Relaxed structures from a DFT study of Ta(NtBu)(NEt2)3 adsorbed on bare Co(0001)

They can include metastable forms and reference structures, such as a clean host or a free molecule. Learned potentials proposed many of the starting structures, and made any amorphous part.

A slab (C16Co112H39N4Ta, net moment 188.1 μB), relaxed in vdW-DF2 with the first 56 atoms held:
172
Lattice="13.4975 0 0 -6.7487 11.6892 0 0 0 31.065" pbc="T T F"
Co 3.856 0.556 5.177
Co 10.606 0.556 5.177
Co -0.483 1.392 5.177
Co 6.267 1.392 5.177
Co 1.928 2.226 5.177
Co 8.678 2.226 5.177
Co 4.339 3.062 5.177
Co 11.087 3.062 5.177
Co 0 3.897 5.177
Co 6.748 3.897 5.177
Co 2.411 4.731 5.177
Co 9.159 4.731 5.177
Co -1.928 5.566 5.177
Co 4.82 5.566 5.177
Co 0.482 6.402 5.177
Co 7.231 6.402 5.177
Co -3.856 7.236 5.177
Co 2.892 7.236 5.177
Co -1.447 8.071 5.177
Co 5.303 8.071 5.177
Co 0.964 8.906 5.177
Co 7.712 8.906 5.177
Co -3.375 9.741 5.177
Co 3.375 9.741 5.177
Co -0.964 10.576 5.177
Co 5.784 10.576 5.177
Co -5.303 11.411 5.177
Co 1.447 11.411 5.177
Co 5.303 0.279 7.249
Co 12.051 0.279 7.249
Co 0.964 1.113 7.249
Co 7.712 1.113 7.249
Co 3.375 1.948 7.249
Co 10.123 1.948 7.249
Co -0.964 2.783 7.249
Co 5.784 2.783 7.249
Co 1.447 3.618 7.249
Co 8.195 3.618 7.249
Co 3.856 4.453 7.249
Co 10.606 4.453 7.249
Co -0.483 5.288 7.249
Co 6.267 5.288 7.249
Co 1.928 6.123 7.249
Co 8.677 6.123 7.249
Co -2.411 6.957 7.249
Co 4.339 6.957 7.249
Co 0 7.793 7.249
Co 6.748 7.793 7.249
Co -4.339 8.628 7.249
Co 2.411 8.628 7.249
Co -1.928 9.462 7.249
Co 4.82 9.462 7.249
Co 0.483 10.298 7.249
Co 7.231 10.298 7.249
Co -3.856 11.133 7.249
Co 2.892 11.133 7.249
Co 10.614 0.56 9.35
Co 8.693 2.237 9.337
Co 6.758 3.897 9.347
Co 0.494 6.407 9.348
Co -1.436 8.072 9.34
Co -3.373 9.757 9.344
Co 3.887 0.563 9.391
Co -0.467 1.392 9.359
Co 6.258 1.377 9.38
Co 1.944 2.235 9.4
Co 4.341 3.063 9.356
Co 11.104 3.068 9.355
Co 0.027 3.896 9.374
Co 2.413 4.722 9.384
Co 9.172 4.739 9.361
Co -1.917 5.565 9.355
Co 4.822 5.567 9.361
Co 7.238 6.402 9.359
Co -3.849 7.241 9.357
Co 2.896 7.238 9.356
Co 5.306 8.068 9.361
Co 0.964 8.933 9.373
Co 7.714 8.906 9.35
Co 3.383 9.739 9.354
Co -0.943 10.595 9.43
Co 5.79 10.577 9.354
Co -5.288 11.42 9.358
Co 1.441 11.394 9.379
Co 12.061 0.282 11.348
Co 7.772 1.178 11.295
Co 10.152 1.96 11.346
Co -0.959 2.78 11.345
Co 5.772 2.804 11.333
Co 8.204 3.648 11.345
Co -0.479 5.294 11.34
Co 1.938 6.135 11.346
Co -2.412 6.942 11.349
Co 0.007 7.787 11.335
Co -4.357 8.624 11.338
Co -1.978 9.409 11.309
Co 7.228 10.296 11.332
Co 2.918 11.131 11.336
Co 0.98 1.108 11.381
Co 3.401 1.948 11.434
Co 3.861 4.45 11.369
Co 10.615 4.455 11.362
Co 6.27 5.296 11.351
Co 8.681 6.131 11.365
Co 4.337 6.956 11.367
Co 6.743 7.788 11.357
Co 2.406 8.639 11.355
Co 4.824 9.456 11.354
Co -3.848 11.164 11.359
Co 1.45 3.613 11.466
Co 0.477 10.296 11.547
Co 5.355 0.307 11.582
N -0.371 11.102 13.229
H -2.044 9.821 13.414
H 7.54 1.166 13.475
H 0.455 6.215 13.922
H -4.921 9.65 13.892
Ta 2.569 2.093 14.037
H 2.382 10.939 13.965
H 6.325 11.005 14.006
C 7.219 0.31 14.087
H 4.516 4.28 14.127
C -1.316 10.31 14.078
H 6.742 3.148 14.221
H -0.487 2.281 14.277
H -0.89 3.979 14.347
H 0.039 8.648 14.421
N 1.177 3.533 14.507
N 1.897 0.556 14.733
H 2.583 5.093 14.65
H -1.906 11.01 14.685
C 1.746 11.402 14.724
C -0.248 3.211 14.794
H 6.58 0.732 14.871
H 6.777 4.788 14.869
C 6.389 3.779 15.037
C 0.689 6.02 14.971
C -0.706 9.218 14.976
C -4.848 9.778 14.974
C 4.851 3.837 15.072
C 1.636 4.82 15.117
C 6.483 11.084 15.084
H 9.065 0.524 15.19
N 4.146 2.527 15.24
H -1.495 8.529 15.295
H -3.794 9.752 15.255
H 12.732 0.3 15.437
H 1.192 6.903 15.372
C -5.497 11.117 15.412
H -0.249 5.894 15.514
H 8.142 8.934 15.452
H 1.531 10.657 15.488
H 6.009 10.221 15.562
H 4.539 4.526 15.867
H -0.239 9.628 15.873
H 6.812 3.411 15.975
H 1.841 4.659 16.186
C -0.584 3.07 16.293
H 4.124 0.807 16.429
H 11.874 2.745 16.404
C 4.477 1.833 16.513
H 5.564 1.786 16.641
H 0.06 2.328 16.768
H -0.472 4.013 16.831
C -5.31 11.269 16.95
H -4.252 11.234 17.216
H 1.026 0.526 17.303
H -5.821 10.454 17.471
H 2.76 2.524 17.667
C 3.849 2.492 17.759
H 4.212 3.511 17.906
H 4.101 1.916 18.654

The free adsorbate (C16H39N4Ta), relaxed in rev-vdW-DF2:
60
C16H39N4Ta
Ta 0.16 0.108 0.05
C -0.441 -3.641 1.277
C -1.454 -2.575 0.822
C -2.243 -3.093 -0.395
C -2.433 -2.272 1.971
N -0.748 -1.374 0.462
H 0.261 -3.874 0.464
H -0.953 -4.57 1.573
H 0.137 -3.27 2.136
H -2.786 -4.017 -0.145
H -1.563 -3.303 -1.233
H -2.973 -2.339 -0.723
H -3.146 -1.492 1.667
H -1.887 -1.915 2.856
H -2.999 -3.173 2.252
C 1.762 -2.653 -2.075
C 2.432 -1.712 -1.072
N 1.812 -0.389 -0.978
C 2.481 0.668 -1.732
C 2.446 0.511 -3.254
H 1.815 -2.264 -3.101
H 0.701 -2.776 -1.814
H 2.241 -3.645 -2.056
H 3.503 -1.59 -1.328
H 2.406 -2.188 -0.076
H 3.536 0.755 -1.397
H 2.009 1.636 -1.474
H 1.408 0.41 -3.606
H 3.008 -0.375 -3.578
H 2.899 1.389 -3.74
C -0.473 3.239 -2.502
C -0.763 2.73 -1.087
N -1.064 1.298 -1.013
C -2.386 0.933 -1.525
C -3.519 1.213 -0.536
H -0.232 4.313 -2.482
H -1.339 3.106 -3.164
H 0.376 2.699 -2.946
H -1.588 3.323 -0.643
H 0.114 2.94 -0.447
H -2.584 1.465 -2.475
H -2.376 -0.14 -1.77
H -3.57 2.278 -0.265
H -4.493 0.932 -0.966
H -3.363 0.633 0.386
C -0.954 1.838 3.411
C 0.12 0.794 3.096
N 0.711 0.978 1.77
C 1.846 1.905 1.752
C 3.163 1.255 2.182
H -1.359 1.693 4.425
H -1.782 1.759 2.691
H -0.549 2.86 3.352
H -0.323 -0.211 3.145
H 0.91 0.829 3.87
H 1.975 2.314 0.732
H 1.626 2.783 2.39
H 3.985 1.987 2.169
H 3.09 0.845 3.2
H 3.413 0.431 1.499

The free adsorbate (C16H39N4Ta), relaxed in vdW-DF2:
60
C16H39N4Ta
Ta 0.174 0.098 0.064
C -0.476 -3.73 1.201
C -1.481 -2.603 0.841
C -2.358 -3.048 -0.362
C -2.394 -2.311 2.064
N -0.748 -1.399 0.485
H 0.167 -3.954 0.347
H -1.002 -4.645 1.487
H 0.157 -3.417 2.035
H -2.911 -3.962 -0.123
H -1.733 -3.24 -1.237
H -3.077 -2.267 -0.618
H -3.089 -1.501 1.833
H -1.792 -2.012 2.925
H -2.972 -3.198 2.338
C 1.758 -2.687 -2.144
C 2.434 -1.773 -1.099
N 1.844 -0.415 -0.994
C 2.569 0.639 -1.737
C 2.514 0.525 -3.277
H 1.846 -2.284 -3.153
H 0.696 -2.795 -1.913
H 2.216 -3.681 -2.129
H 3.504 -1.678 -1.329
H 2.367 -2.258 -0.121
H 3.621 0.657 -1.414
H 2.152 1.614 -1.453
H 1.478 0.482 -3.621
H 3.031 -0.369 -3.628
H 2.999 1.393 -3.735
C -0.442 3.253 -2.536
C -0.783 2.766 -1.11
N -1.067 1.313 -1.015
C -2.4 0.927 -1.541
C -3.549 1.163 -0.538
H -0.237 4.327 -2.53
H -1.267 3.076 -3.228
H 0.438 2.735 -2.922
H -1.634 3.345 -0.722
H 0.058 3.003 -0.449
H -2.608 1.477 -2.468
H -2.369 -0.131 -1.808
H -3.614 2.212 -0.241
H -4.509 0.88 -0.981
H -3.392 0.562 0.361
C -1.004 1.832 3.428
C 0.13 0.824 3.139
N 0.735 1.01 1.798
C 1.855 1.983 1.782
C 3.202 1.379 2.231
H -1.405 1.683 4.434
H -1.816 1.702 2.708
H -0.647 2.862 3.355
H -0.266 -0.191 3.202
H 0.903 0.912 3.913
H 1.976 2.383 0.767
H 1.604 2.848 2.411
H 3.989 2.138 2.215
H 3.137 0.981 3.246
H 3.488 0.563 1.563
